Relaxed point defects in CuBSSe (I212121)

Each is one defect in a periodic cell, named by the atoms that it adds and removes. Nearby atoms may have rearranged, and its site needn't be the most stable one. Unless it was free, the lattice is the bulk crystal's, which may come from another functional.

One interstitial B atom (B13Cu12S12Se12, charge +2, atomic moments summing to 0.7 μB), loosely relaxed in r2SCAN:
49
Lattice="7.8553 2.5166 4.6767 7.8553 -2.5166 -4.6767 0 10.0665 0" pbc="T T T"
Cu 8.282 4.062 -3.708
Cu 7.799 -1.29 -3.318
S 6.053 2.523 -2.472
S 11.477 2.465 -2.353
S 9.486 -0.064 -2.342
S 4.162 -0.05 -2.311
S 9.576 5.127 -2.329
S 6.155 7.551 -2.287
S 11.568 7.572 -2.257
S 4.077 5.031 -2.223
Cu 7.791 1.261 -1.47
Cu 2.575 1.323 -1.351
Cu 7.855 6.322 -1.393
Cu 13.121 1.122 -1.337
B 10.462 3.726 -1.291
B 5.134 3.809 -1.192
B 5.207 8.814 -1.201
B 10.479 8.801 -1.186
Cu 13.104 6.2 -1.093
Cu 2.581 6.299 -1.126
Se 9.096 2.706 -0.113
Se 6.533 4.853 -0.083
Se 3.949 2.653 0.038
Se 14.354 2.656 -0.029
Se 1.305 4.701 0.021
Se 11.675 4.735 0.021
Se 9.154 7.717 -0.019
Se 1.352 9.899 0.021
Se 6.549 9.9 -0.038
Se 3.962 7.767 0.056
Se 11.723 9.893 0.069
Se 14.267 7.864 0.189
B 14.264 5.935 0.6
B 7.842 3.824 1.13
B 12.965 3.617 1.191
B 7.831 8.775 1.156
B 2.637 3.701 1.269
Cu 5.25 6.231 1.325
Cu 10.453 6.274 1.328
B 2.74 8.879 1.254
Cu 5.323 1.276 1.387
Cu 10.282 1.274 1.392
B 12.917 8.809 1.427
S 7.022 2.506 2.264
S 8.814 5.048 2.289
S 6.833 7.559 2.312
S 8.886 9.927 2.387
B 8.46 11.6 2.985
B 7.796 6.262 3.397

S in place of one Cu atom (B12Cu11S13Se12, charge +3), loosely relaxed in r2SCAN:
48
Lattice="7.8553 2.5166 4.6767 7.8553 -2.5166 -4.6767 0 10.0665 0" pbc="T T T"
Cu 7.876 3.768 -3.344
S 7.571 8.268 -2.848
S 9.55 0.066 -2.406
S 4.172 4.976 -2.365
S 11.475 7.56 -2.377
S 4.211 0.033 -2.344
S 6.249 2.522 -2.345
S 11.515 2.579 -2.327
S 9.477 5.045 -2.34
S 5.873 7.401 -2.229
Cu 7.911 1.307 -1.379
Cu 2.668 1.387 -1.39
Cu 13.123 6.348 -1.36
Cu 7.814 6.39 -1.442
Cu 13.116 1.29 -1.323
B 5.253 3.78 -1.265
Cu 2.637 6.33 -1.337
B 10.477 8.844 -1.316
B 10.504 3.808 -1.208
B 5.091 8.89 -1.143
Se 1.454 9.842 -0.158
Se 6.581 9.854 -0.064
Se 11.751 9.855 -0.059
Se 3.986 2.75 0.017
Se 9.184 2.73 -0.006
Se 14.423 2.688 0.046
Se 1.347 4.867 0
Se 6.574 4.879 -0.049
Se 11.845 4.853 -0.032
Se 9.208 7.723 -0.027
Se 14.432 7.766 0.002
Se 3.896 7.75 0.058
B 12.959 8.682 1.111
B 2.695 3.829 1.236
B 7.866 3.791 1.2
B 13.129 3.778 1.234
B 7.892 8.775 1.212
Cu 5.293 1.22 1.303
Cu 10.48 1.251 1.328
Cu 10.462 6.191 1.326
B 2.6 8.826 1.255
Cu 5.282 6.272 1.355
S 6.859 2.543 2.31
S 8.832 5.054 2.335
S 8.853 10.049 2.299
S 6.87 7.561 2.351
B 7.873 11.335 3.386
B 7.895 6.306 3.469

S in place of one Cu atom (B12Cu11S13Se12, charge +1), loosely relaxed in r2SCAN:
48
Lattice="7.8553 2.5166 4.6767 7.8553 -2.5166 -4.6767 0 10.0665 0" pbc="T T T"
Cu 7.864 3.746 -3.357
S 7.407 -0.684 -3.15
S 6.199 2.518 -2.355
S 9.487 4.998 -2.351
S 6.163 7.493 -2.357
S 11.503 7.496 -2.357
S 4.184 -0.007 -2.313
S 9.734 0.113 -2.275
S 11.559 2.578 -2.349
S 4.254 5.009 -2.343
Cu 7.843 1.14 -1.534
Cu 13.097 1.179 -1.353
Cu 2.639 6.282 -1.351
Cu 7.806 6.277 -1.403
Cu 13.106 6.222 -1.333
B 10.542 8.764 -1.264
Cu 2.595 1.211 -1.234
B 5.247 3.769 -1.239
B 10.454 3.756 -1.237
B 5.195 8.804 -1.21
Se 14.2 2.849 -0.067
Se 9.139 7.746 -0.077
Se 3.974 2.707 -0.004
Se 9.142 2.657 -0.048
Se 1.349 4.816 0.013
Se 6.569 4.829 -0.016
Se 11.69 4.88 0.019
Se 3.954 7.7 0.003
Se 14.415 7.695 -0.031
Se 11.801 9.818 0.01
Se 6.54 9.856 0.014
Se 1.305 9.797 0.063
B 7.876 3.741 1.205
B 2.763 3.826 1.214
B 13.082 8.722 1.173
B 2.635 8.759 1.211
B 7.878 8.815 1.204
Cu 10.483 1.241 1.314
B 12.937 3.844 1.293
Cu 5.323 6.314 1.345
Cu 5.274 1.251 1.355
Cu 10.411 6.349 1.352
S 8.883 4.982 2.347
S 6.919 7.539 2.332
S 8.875 10.043 2.32
S 6.903 2.503 2.352
B 7.975 6.307 3.367
B 7.91 11.293 3.452

S in place of one Cu atom (B12Cu11S13Se12, charge +2, atomic moments summing to 0.7 μB), loosely relaxed in r2SCAN:
48
Lattice="7.8553 2.5166 4.6767 7.8553 -2.5166 -4.6767 0 10.0665 0" pbc="T T T"
Cu 7.88 3.749 -3.351
S 7.572 8.201 -2.89
S 4.221 0.038 -2.353
S 9.547 0.061 -2.421
S 6.247 2.523 -2.353
S 4.169 4.977 -2.364
S 11.464 7.563 -2.364
S 11.515 2.578 -2.339
S 9.474 5.04 -2.345
S 5.879 7.388 -2.207
Cu 7.914 1.287 -1.384
Cu 2.671 1.382 -1.38
Cu 7.834 6.376 -1.418
Cu 13.124 6.368 -1.356
Cu 13.118 1.31 -1.32
B 5.25 3.78 -1.276
Cu 2.637 6.345 -1.341
B 10.465 8.851 -1.308
B 10.5 3.804 -1.218
B 5.108 8.899 -1.153
Se 6.582 4.856 -0.051
Se 1.463 9.835 -0.141
Se 6.575 9.866 -0.054
Se 11.757 9.866 -0.058
Se 9.182 2.727 -0.01
Se 14.431 2.712 0.038
Se 3.992 2.75 0.01
Se 1.352 4.863 -0.017
Se 11.828 4.863 -0.034
Se 9.202 7.748 0.004
Se 14.432 7.771 0.018
Se 3.918 7.75 0.056
B 12.952 8.687 1.122
B 2.693 3.825 1.227
B 7.868 3.779 1.213
B 13.124 3.792 1.218
B 7.869 8.792 1.22
Cu 5.281 1.224 1.318
Cu 10.482 1.252 1.327
Cu 10.458 6.197 1.326
Cu 5.291 6.265 1.329
B 2.613 8.812 1.253
S 6.856 2.538 2.325
S 8.833 5.045 2.336
S 6.863 7.557 2.346
S 8.844 10.064 2.307
B 7.872 11.343 3.405
B 7.885 6.311 3.458

S in place of one B atom (B11Cu12S13Se12, charge +1), loosely relaxed in r2SCAN:
48
Lattice="7.8553 2.5166 4.6767 7.8553 -2.5166 -4.6767 0 10.0665 0" pbc="T T T"
Cu 7.931 3.703 -3.339
Cu 7.879 -1.36 -3.079
S 4.1 -0.016 -2.44
S 9.619 -0.025 -2.363
S 6.162 2.559 -2.441
S 9.536 5.026 -2.354
S 11.606 7.521 -2.396
S 11.513 2.492 -2.336
S 4.178 5.004 -2.346
S 6.128 7.495 -2.301
Cu 7.998 1.493 -1.683
Cu 7.939 6.377 -1.36
B 5.126 8.838 -1.363
Cu 2.659 1.283 -1.311
Cu 13.122 1.26 -1.291
B 5.231 3.785 -1.264
B 10.511 3.777 -1.262
Cu 2.6 6.337 -1.322
Cu 13.227 6.281 -1.266
B 10.588 8.708 -1.264
Se 6.524 0 -0.544
Se 9.171 2.713 -0.051
Se 6.604 4.832 -0.082
Se 9.232 7.827 -0.085
Se 4.006 2.699 0.003
Se 1.347 4.754 -0.013
Se 11.774 4.837 -0.014
Se 3.959 7.766 -0.009
Se 11.809 9.821 -0.02
Se 14.461 7.792 0.11
Se 1.361 9.956 0.104
Se 14.417 2.562 0.166
Cu 5.459 1.187 1.2
B 2.7 3.746 1.223
B 13.037 3.739 1.196
B 7.87 3.768 1.218
Cu 10.402 6.305 1.239
Cu 10.392 1.156 1.255
Cu 5.22 6.178 1.263
B 2.682 8.805 1.258
B 13.044 8.771 1.262
S 7.082 9.283 1.654
S 8.887 4.972 2.347
S 6.872 2.551 2.361
S 8.837 10.212 2.52
S 6.699 7.122 2.599
B 7.88 6.076 3.572
B 7.879 11.471 3.59

Se in place of one Cu atom (B12Cu11S12Se13, charge +3), loosely relaxed in r2SCAN:
48
Lattice="7.8553 2.5166 4.6767 7.8553 -2.5166 -4.6767 0 10.0665 0" pbc="T T T"
Cu 7.866 3.768 -3.35
Se 7.754 -1.217 -2.877
S 11.521 2.571 -2.361
S 4.197 4.969 -2.365
S 11.49 7.534 -2.356
S 4.202 -0.004 -2.345
S 9.678 0.139 -2.321
S 6.245 2.504 -2.349
S 9.46 5.036 -2.331
S 5.992 7.418 -2.295
Cu 2.643 6.299 -1.368
Cu 7.804 6.357 -1.395
Cu 7.884 1.228 -1.344
Cu 2.641 1.317 -1.35
Cu 13.093 1.256 -1.34
B 5.251 3.765 -1.266
Cu 13.106 6.293 -1.336
B 10.542 8.799 -1.253
B 10.475 3.782 -1.244
B 5.126 8.819 -1.195
Se 1.396 9.832 -0.1
Se 3.975 2.729 -0.017
Se 9.164 2.714 -0.009
Se 14.346 2.738 -0.034
Se 11.799 4.816 -0.027
Se 1.335 4.861 -0.011
Se 6.556 4.854 -0.039
Se 3.873 7.746 0.025
Se 9.184 7.734 -0.047
Se 14.411 7.73 -0.008
Se 6.529 9.837 -0.011
Se 11.782 9.848 -0.019
B 13.001 8.696 1.15
B 7.85 3.78 1.202
B 2.73 3.859 1.152
B 7.881 8.792 1.214
Cu 5.259 1.241 1.326
Cu 10.457 1.238 1.318
B 13.078 3.774 1.272
Cu 10.461 6.226 1.324
Cu 5.278 6.294 1.335
B 2.598 8.802 1.274
S 6.85 2.526 2.317
S 8.848 5.028 2.327
S 6.874 7.554 2.34
S 8.848 10.049 2.316
B 7.922 6.307 3.42
B 7.83 11.305 3.404

Se in place of one Cu atom (B12Cu11S12Se13, charge +1, atomic moments summing to 1.5 μB), loosely relaxed in r2SCAN:
48
Lattice="7.8553 2.5166 4.6767 7.8553 -2.5166 -4.6767 0 10.0665 0" pbc="T T T"
Cu 7.863 3.753 -3.356
Se 7.937 -0.39 -3.131
S 4.211 -0.012 -2.354
S 6.169 2.533 -2.384
S 11.581 2.604 -2.376
S 9.488 5.003 -2.367
S 6.191 7.469 -2.36
S 11.505 7.491 -2.371
S 4.201 4.98 -2.315
S 9.879 0.203 -2.073
Cu 13.044 1.108 -1.366
Cu 7.77 1.267 -1.387
Cu 7.834 6.243 -1.385
Cu 2.568 1.205 -1.296
B 10.479 3.772 -1.265
Cu 2.584 6.239 -1.314
Cu 13.098 6.245 -1.333
B 5.223 8.754 -1.287
B 5.203 3.749 -1.242
B 10.601 8.705 -1.196
Se 14.173 2.809 -0.185
Se 9.146 7.724 -0.07
Se 3.938 2.673 -0.013
Se 9.151 2.685 -0.025
Se 1.305 4.772 0.038
Se 6.545 4.804 -0.029
Se 11.684 4.881 0.004
Se 3.924 7.715 -0.034
Se 14.395 7.689 -0.003
Se 1.276 9.808 0.023
Se 6.524 9.828 -0.015
Se 11.823 9.769 0.073
B 7.838 3.746 1.22
B 2.791 3.84 1.217
B 12.98 3.812 1.22
B 2.618 8.768 1.198
B 7.886 8.814 1.188
Cu 5.256 1.222 1.32
Cu 10.473 1.235 1.319
Cu 5.313 6.345 1.278
B 13.087 8.722 1.28
Cu 10.388 6.309 1.372
S 6.869 2.471 2.332
S 8.817 4.997 2.347
S 6.888 7.579 2.3
S 8.864 10.035 2.325
B 7.838 6.296 3.383
B 7.866 11.274 3.448

Se in place of one Cu atom (B12Cu11S12Se13, charge +2, atomic moments summing to 0.8 μB), loosely relaxed in r2SCAN:
48
Lattice="7.8553 2.5166 4.6767 7.8553 -2.5166 -4.6767 0 10.0665 0" pbc="T T T"
Cu 7.858 3.764 -3.35
Se 7.721 -0.766 -2.989
S 6.206 2.523 -2.355
S 11.557 2.573 -2.36
S 9.482 5.006 -2.352
S 11.486 7.511 -2.373
S 4.211 -0.022 -2.338
S 4.228 4.994 -2.348
S 6.127 7.455 -2.331
S 9.757 0.204 -2.212
Cu 7.792 1.212 -1.38
Cu 7.814 6.238 -1.389
Cu 2.622 6.268 -1.363
Cu 2.61 1.239 -1.319
Cu 13.091 1.19 -1.345
B 10.47 3.763 -1.254
Cu 13.093 6.263 -1.331
B 5.233 3.767 -1.244
B 5.178 8.774 -1.22
B 10.552 8.754 -1.248
Se 14.266 2.806 -0.084
Se 9.135 7.738 -0.097
Se 3.95 2.704 -0.024
Se 9.151 2.684 -0.024
Se 1.327 4.83 0.007
Se 6.547 4.828 -0.012
Se 11.734 4.847 0
Se 3.917 7.7 0.004
Se 14.409 7.704 -0.019
Se 1.339 9.8 -0.041
Se 6.501 9.832 0.032
Se 11.79 9.816 0.014
B 7.856 3.76 1.211
B 2.754 3.86 1.162
B 13.061 8.721 1.186
B 2.611 8.764 1.217
B 7.878 8.8 1.2
Cu 10.471 1.239 1.319
Cu 5.249 1.255 1.335
B 13.005 3.807 1.28
Cu 5.309 6.319 1.343
Cu 10.43 6.332 1.323
S 6.881 2.499 2.332
S 8.867 5.011 2.328
S 6.895 7.556 2.337
S 8.86 10.034 2.308
B 7.931 6.304 3.387
B 7.874 11.281 3.427

Se in place of one B atom (B11Cu12S12Se13, charge +1), loosely relaxed in r2SCAN:
48
Lattice="7.8553 2.5166 4.6767 7.8553 -2.5166 -4.6767 0 10.0665 0" pbc="T T T"
Cu 7.887 3.77 -3.349
Cu 7.868 -1.33 -3.121
S 4.133 0.028 -2.396
S 6.155 2.569 -2.442
S 4.193 5.025 -2.354
S 9.537 5.032 -2.392
S 11.594 7.542 -2.362
S 9.554 -0.016 -2.326
S 11.453 2.478 -2.33
S 6.136 7.515 -2.313
Cu 7.902 1.423 -1.559
Cu 7.88 6.25 -1.448
Cu 2.622 1.327 -1.328
Cu 13.114 1.253 -1.331
B 5.203 3.78 -1.275
B 10.484 3.78 -1.262
Cu 13.19 6.29 -1.277
B 5.136 8.846 -1.339
B 10.575 8.774 -1.286
Cu 2.664 6.258 -1.206
Se 6.443 0.003 -0.377
Se 9.266 7.63 -0.176
Se 9.142 2.732 -0.062
Se 6.563 4.816 -0.076
Se 3.946 2.728 0.001
Se 1.27 4.765 0
Se 11.764 4.824 -0.01
Se 3.991 7.784 0.038
Se 14.472 7.8 0.015
Se 11.796 9.834 -0.02
Se 1.36 10.003 0.125
Se 14.394 2.554 0.171
Cu 10.51 1.32 1.179
B 2.62 3.757 1.228
B 7.846 3.768 1.216
B 13.048 3.753 1.208
Cu 5.15 6.102 1.245
B 2.688 8.834 1.235
B 13.066 8.788 1.229
Cu 5.32 1.255 1.265
Cu 10.446 6.262 1.318
Se 7.68 8.937 1.502
S 6.887 2.518 2.336
S 8.824 4.999 2.342
S 6.579 7.112 2.577
S 9.174 10.39 2.601
B 7.786 6.09 3.572
B 7.95 11.484 3.553

Se in place of one B atom (B11Cu12S12Se13, charge +2, atomic moments summing to 0.8 μB), loosely relaxed in r2SCAN:
48
Lattice="7.8553 2.5166 4.6767 7.8553 -2.5166 -4.6767 0 10.0665 0" pbc="T T T"
Cu 7.883 3.761 -3.346
Cu 7.868 -1.301 -3.157
S 4.123 0.023 -2.405
S 6.155 2.57 -2.432
S 9.54 5.03 -2.392
S 11.592 7.539 -2.37
S 9.55 -0.016 -2.338
S 11.466 2.478 -2.332
S 4.191 5.021 -2.337
S 6.149 7.525 -2.338
Cu 7.911 1.419 -1.585
Cu 7.873 6.239 -1.446
B 5.14 8.849 -1.358
Cu 13.102 1.236 -1.325
Cu 2.624 1.319 -1.325
B 5.205 3.783 -1.255
B 10.488 3.773 -1.264
Cu 13.17 6.291 -1.271
B 10.572 8.763 -1.29
Cu 2.69 6.274 -1.188
Se 6.435 0.02 -0.395
Se 9.269 7.611 -0.19
Se 9.144 2.728 -0.061
Se 6.565 4.812 -0.064
Se 3.945 2.722 0.001
Se 1.285 4.771 0.003
Se 11.758 4.829 -0.011
Se 4.018 7.789 0.033
Se 14.45 7.793 0.029
Se 11.774 9.833 -0.015
Se 14.373 2.582 0.137
Se 1.367 9.989 0.113
Cu 10.466 1.291 1.215
B 2.634 3.759 1.222
B 7.847 3.764 1.225
B 13.035 3.759 1.208
B 2.691 8.83 1.235
B 13.054 8.788 1.232
Cu 5.323 1.255 1.266
Cu 5.186 6.13 1.276
Cu 10.452 6.267 1.319
Se 7.692 8.926 1.432
S 6.88 2.514 2.342
S 8.836 4.998 2.344
S 6.604 7.155 2.604
S 9.145 10.361 2.654
B 7.825 6.105 3.569
B 7.913 11.478 3.571

Cu in place of one S atom (B12Cu13S11Se12, charge +1), loosely relaxed in r2SCAN:
48
Lattice="7.8553 2.5166 4.6767 7.8553 -2.5166 -4.6767 0 10.0665 0" pbc="T T T"
Cu 7.814 3.797 -3.381
Cu 7.872 -1.268 -3.34
S 9.465 5.024 -2.365
S 4.239 0.022 -2.336
S 9.468 0.015 -2.323
S 6.22 2.517 -2.34
S 11.454 2.518 -2.343
S 4.243 5.016 -2.347
Cu 11.458 7.548 -2.335
S 6.224 7.551 -2.342
Cu 2.62 6.241 -1.39
Cu 7.817 1.238 -1.301
Cu 2.614 1.252 -1.326
Cu 13.089 1.291 -1.323
B 10.454 3.775 -1.265
Cu 13.219 6.213 -1.282
Cu 7.873 6.304 -1.342
B 5.24 3.757 -1.221
B 5.212 8.793 -1.247
B 10.446 8.93 -1.158
Se 3.907 2.69 0.035
Se 9.153 2.72 -0.014
Se 14.407 2.716 0.006
Se 1.301 4.841 0.001
Se 6.554 4.836 -0.013
Se 11.761 4.861 -0.043
Se 3.922 7.702 -0.034
Se 9.184 7.775 -0.022
Se 14.368 7.786 -0.04
Se 1.327 9.844 0.019
Se 6.51 9.831 0.034
Se 11.774 9.919 0.029
B 7.869 3.792 1.227
B 13.094 3.796 1.216
B 2.592 8.69 1.15
B 7.862 8.798 1.243
B 13.068 8.827 1.238
Cu 5.358 1.335 1.278
B 2.599 3.781 1.252
Cu 5.237 6.261 1.319
Cu 10.472 6.301 1.325
Cu 10.471 1.318 1.377
S 8.875 5.034 2.337
S 6.888 7.508 2.309
S 8.842 10.069 2.335
S 6.885 2.56 2.363
B 7.871 6.276 3.446
B 7.863 11.339 3.427

Cu in place of one S atom (B12Cu13S11Se12, charge -1), loosely relaxed in r2SCAN:
48
Lattice="7.8553 2.5166 4.6767 7.8553 -2.5166 -4.6767 0 10.0665 0" pbc="T T T"
Cu 7.805 3.753 -3.389
Cu 7.972 -1.32 -3.302
S 9.473 4.933 -2.388
S 4.269 4.957 -2.351
S 4.274 0.035 -2.285
S 6.25 2.494 -2.315
S 11.461 2.496 -2.319
S 6.29 7.527 -2.312
Cu 10.977 7.523 -2.303
S 9.476 0.06 -2.246
Cu 12.945 6.413 -1.509
Cu 2.57 6.191 -1.436
Cu 2.592 1.246 -1.298
Cu 13.09 1.263 -1.291
Cu 7.985 6.319 -1.323
Cu 7.819 1.247 -1.243
B 5.247 3.731 -1.204
B 10.446 3.754 -1.239
B 5.252 8.767 -1.222
B 10.579 8.99 -1.075
Se 3.935 7.585 -0.145
Se 14.429 2.682 0.049
Se 1.305 4.811 -0.009
Se 6.571 4.824 -0.012
Se 11.787 4.855 -0.046
Se 14.324 7.739 -0.036
Se 9.2 7.831 0.043
Se 1.344 9.751 0.003
Se 3.93 2.651 0.088
Se 9.16 2.707 0.052
Se 6.478 9.836 0.072
Se 11.793 9.995 0.191
B 2.72 8.591 1.123
B 13.106 3.777 1.245
B 2.589 3.755 1.28
B 7.828 3.76 1.258
Cu 5.236 6.241 1.324
Cu 10.444 6.262 1.327
B 7.802 8.772 1.273
B 13.108 8.808 1.268
Cu 5.084 1.073 1.535
Cu 10.42 1.324 1.481
S 6.811 2.502 2.338
S 8.829 5.013 2.358
S 6.816 7.517 2.371
S 8.774 10.049 2.362
B 7.799 11.325 3.449
B 7.834 6.266 3.461

Cu in place of one S atom (B12Cu13S11Se12, charge -3), loosely relaxed in r2SCAN:
48
Lattice="7.8553 2.5166 4.6767 7.8553 -2.5166 -4.6767 0 10.0665 0" pbc="T T T"
Cu 7.784 3.689 -3.399
Cu 7.953 -1.162 -3.204
S 11.452 2.573 -2.363
S 9.363 4.927 -2.364
S 4.335 4.969 -2.371
S 4.225 -0.007 -2.281
S 9.769 -0.004 -2.307
S 6.262 2.403 -2.331
Cu 11.104 7.526 -2.284
S 6.297 7.565 -2.207
B 11.464 -0.729 -1.619
Cu 12.869 0.982 -1.506
Cu 2.585 6.152 -1.476
Cu 7.881 0.966 -1.331
Cu 2.551 1.204 -1.288
B 5.252 3.69 -1.274
B 10.391 3.75 -1.269
Cu 12.952 6.386 -1.318
Cu 7.954 6.31 -1.184
B 5.194 8.776 -1.153
Se 3.928 2.699 -0.052
Se 3.85 7.603 -0.094
Se 14.347 2.602 -0.011
Se 9.132 2.651 -0.022
Se 1.266 4.787 -0.045
Se 6.551 4.78 0.002
Se 11.71 4.825 0.009
Se 14.355 7.786 0.02
Se 9.082 7.888 0.098
Se 1.301 9.783 0.077
Se 6.385 9.867 0.16
Se 11.801 9.954 0.296
B 7.882 3.743 1.247
B 13.072 3.716 1.242
B 2.627 3.805 1.214
B 2.597 8.613 1.229
Cu 5.238 6.272 1.296
Cu 10.401 6.384 1.311
B 7.706 8.721 1.321
B 13.148 8.878 1.335
Cu 10.354 1.299 1.463
Cu 5.062 1.349 1.638
S 6.92 2.524 2.339
S 8.825 5.023 2.344
S 8.731 10.022 2.393
S 6.719 7.516 2.453
B 7.764 6.224 3.453
B 7.837 11.335 3.469

Cu in place of one S atom (B12Cu13S11Se12, charge -2, atomic moments summing to 0.6 μB), loosely relaxed in r2SCAN:
48
Lattice="7.8553 2.5166 4.6767 7.8553 -2.5166 -4.6767 0 10.0665 0" pbc="T T T"
Cu 7.776 3.707 -3.401
Cu 7.966 -1.205 -3.217
S 11.449 2.556 -2.363
S 9.374 4.911 -2.354
S 4.327 4.971 -2.372
S 4.217 -0.01 -2.279
S 9.721 0.03 -2.325
S 6.254 2.419 -2.336
Cu 11.208 7.525 -2.343
S 6.295 7.553 -2.228
B 11.43 -0.7 -1.646
Cu 2.579 6.155 -1.479
Cu 12.923 1.086 -1.385
Cu 7.87 1.034 -1.315
Cu 2.55 1.189 -1.273
B 5.26 3.708 -1.26
B 10.395 3.738 -1.251
Cu 12.987 6.28 -1.285
Cu 7.942 6.286 -1.198
B 5.198 8.77 -1.165
Se 1.257 4.809 -0.054
Se 3.858 7.596 -0.105
Se 9.125 2.649 -0.003
Se 14.354 2.614 0.019
Se 3.918 2.712 -0.05
Se 6.546 4.783 0.007
Se 11.687 4.819 0.032
Se 14.338 7.77 -0.001
Se 9.077 7.867 0.075
Se 1.307 9.764 0.089
Se 6.392 9.868 0.142
Se 11.769 9.925 0.266
B 7.865 3.749 1.247
B 13.056 3.727 1.246
B 2.602 3.823 1.182
B 2.626 8.587 1.246
Cu 5.225 6.267 1.301
Cu 10.386 6.4 1.338
B 7.72 8.715 1.295
B 13.152 8.857 1.309
Cu 10.363 1.302 1.467
Cu 5.063 1.426 1.624
S 6.902 2.525 2.361
S 8.83 5.01 2.354
S 6.736 7.497 2.432
S 8.738 10.02 2.38
B 7.78 6.218 3.453
B 7.836 11.316 3.476

Cu in place of one Se atom (B12Cu13S12Se11, charge -1), loosely relaxed in r2SCAN:
48
Lattice="7.8553 2.5166 4.6767 7.8553 -2.5166 -4.6767 0 10.0665 0" pbc="T T T"
Cu 8.071 3.553 -3.406
Cu 7.897 -1.215 -3.32
S 6.238 2.532 -2.361
S 9.482 4.99 -2.353
S 4.215 0.001 -2.347
S 9.565 -0.005 -2.262
S 4.213 5.036 -2.257
S 11.462 7.511 -2.329
S 6.226 7.55 -2.345
S 11.563 2.536 -2.178
Cu 7.873 1.28 -1.389
Cu 2.603 1.328 -1.329
Cu 7.867 6.284 -1.33
Cu 13.103 6.309 -1.326
B 5.192 8.789 -1.255
Cu 13.174 1.259 -1.186
B 5.227 3.752 -1.209
B 10.511 3.802 -1.186
Cu 2.339 6.053 -1.24
B 10.488 8.765 -1.189
Se 3.832 7.709 -0.065
Se 6.505 9.889 -0.054
Se 9.157 2.702 0.008
Se 3.896 2.77 0.041
Se 14.465 2.818 0.031
Cu 1.294 4.317 0.028
Se 6.538 4.811 -0.006
Se 11.777 4.874 0.048
Se 9.148 7.728 0.023
Se 11.806 9.812 0.038
Se 1.296 9.879 -0.001
Se 14.443 7.683 0.059
B 7.825 3.739 1.231
B 13.099 3.774 1.24
B 2.601 8.786 1.229
B 7.783 8.831 1.19
Cu 5.194 1.231 1.311
Cu 10.445 1.214 1.332
Cu 5.159 6.275 1.257
B 13.091 8.759 1.281
B 2.608 3.934 1.432
Cu 10.437 6.301 1.42
S 6.75 7.576 2.203
S 6.812 2.482 2.349
S 8.754 5.03 2.318
S 8.8 10.031 2.356
B 7.861 6.481 3.269
B 7.821 11.309 3.456

Cu in place of one Se atom (B12Cu13S12Se11, charge -3), relaxed in r2SCAN:
48
Lattice="7.8553 2.5166 4.6767 7.8553 -2.5166 -4.6767 0 10.0665 0" pbc="T T T"
Cu 7.197 3.241 -4.018
Cu 7.875 -1.286 -3.214
S 9.523 4.945 -2.372
S 6.07 2.443 -2.259
S 4.216 5.018 -2.29
S 11.56 7.462 -2.313
S 9.629 -0.15 -2.194
S 4.102 -0.088 -2.248
Cu 8.288 1.87 -2.17
S 11.62 2.478 -2.164
S 6.211 7.521 -2.228
Cu 2.577 1.302 -1.291
Cu 7.933 6.224 -1.324
B 5.171 3.746 -1.178
B 10.547 3.769 -1.203
Cu 13.114 6.268 -1.23
B 10.563 8.669 -1.158
B 5.181 8.777 -1.169
Cu 13.245 1.242 -1.126
Se 6.577 -0.092 -0.216
Se 9.157 2.638 -0.122
Se 6.571 4.76 -0.003
Se 3.868 7.665 -0.008
Se 9.167 7.719 0.044
Se 3.895 2.743 0.086
Se 11.783 4.796 0.081
Se 14.381 7.86 0.085
Se 11.796 9.815 0.073
Se 1.319 9.859 0.077
Se 14.43 2.757 0.192
Cu 1.295 4.536 0.333
B 7.755 8.949 1.08
B 7.923 3.66 1.217
Cu 5.253 1.202 1.276
Cu 10.423 1.229 1.298
B 13.009 3.605 1.341
Cu 5.259 6.239 1.324
B 2.658 8.734 1.29
Cu 10.349 6.154 1.439
B 13.066 8.833 1.354
B 2.63 3.793 1.523
S 6.842 7.743 2.2
S 6.824 2.47 2.338
S 8.759 4.852 2.329
S 8.805 10.109 2.317
Cu 9.999 8.102 3.059
B 7.854 11.364 3.453
B 8.095 7.759 3.592

Cu in place of one Se atom (B12Cu13S12Se11, charge -2, atomic moments summing to 0.7 μB), relaxed in r2SCAN:
48
Lattice="7.8553 2.5166 4.6767 7.8553 -2.5166 -4.6767 0 10.0665 0" pbc="T T T"
Cu 7.324 3.198 -4.057
Cu 7.861 -1.292 -3.25
B 10.394 1.299 -3.001
S 9.511 4.948 -2.351
S 4.125 -0.091 -2.269
S 6.109 2.459 -2.25
S 4.196 5.027 -2.266
S 6.216 7.503 -2.252
S 11.555 7.456 -2.322
S 9.606 -0.188 -2.152
Cu 8.373 1.934 -2.244
S 11.594 2.491 -2.115
Cu 2.602 1.252 -1.294
Cu 7.91 6.22 -1.315
B 5.178 3.767 -1.167
B 10.535 3.799 -1.157
Cu 13.112 6.253 -1.237
B 5.181 8.759 -1.188
Cu 13.266 1.272 -1.133
B 10.575 8.648 -1.139
Se 6.557 -0.094 -0.225
Se 9.144 2.648 -0.107
Se 6.558 4.771 0.025
Se 3.845 7.649 -0.015
Se 9.162 7.706 0.045
Se 3.822 2.803 0.066
Se 11.778 4.826 0.115
Se 14.4 7.804 0.069
Se 1.312 9.845 0.067
Se 11.825 9.8 0.063
Se 14.455 2.804 0.189
Cu 1.341 4.315 0.186
B 7.758 8.954 1.056
Cu 5.211 1.215 1.243
B 7.913 3.67 1.233
Cu 10.432 1.233 1.285
Cu 5.225 6.24 1.332
B 2.641 8.726 1.292
B 13.069 8.796 1.349
B 13.026 3.642 1.353
Cu 10.34 6.23 1.495
S 6.833 7.738 2.175
S 6.811 2.464 2.335
S 8.785 4.846 2.348
S 8.809 10.115 2.286
Cu 9.993 8.327 3.176
B 8.104 7.651 3.5
B 7.848 11.35 3.45
